Relaxed crystal structures

CdZnTeSe (R3m), relaxed in HSE06+D3:
{"group": "R3m", "cell": {"a": 4.277, "c": 20.905}, "sites": [["Cd", "3a", 0, 0, 0], ["Zn", "3a", 0, 0, 0.4919], ["Te", "3a", 0, 0, 0.8669], ["Se", "3a", 0, 0, 0.3756]]}

HgZnSeS (R3m), relaxed in HSE06+D3:
{"group": "R3m", "cell": {"a": 4.05, "c": 19.843}, "sites": [["Hg", "3a", 0, 0, 0], ["Zn", "3a", 0, 0, 0.4966], ["Se", "3a", 0, 0, 0.8685], ["S", "3a", 0, 0, 0.3804]]}

MgZnTeSe (R3m), relaxed in HSE06+D3:
{"group": "R3m", "cell": {"a": 4.226, "c": 20.594}, "sites": [["Mg", "3a", 0, 0, 0], ["Zn", "3a", 0, 0, 0.4881], ["Te", "3a", 0, 0, 0.866], ["Se", "3a", 0, 0, 0.3694]]}

ZnInPS (R3m), relaxed in HSE06+D3:
{"group": "R3m", "cell": {"a": 3.991, "c": 19.34}, "sites": [["Zn", "3a", 0, 0, 0], ["In", "3a", 0, 0, 0.4987], ["P", "3a", 0, 0, 0.1205], ["S", "3a", 0, 0, 0.6285]]}
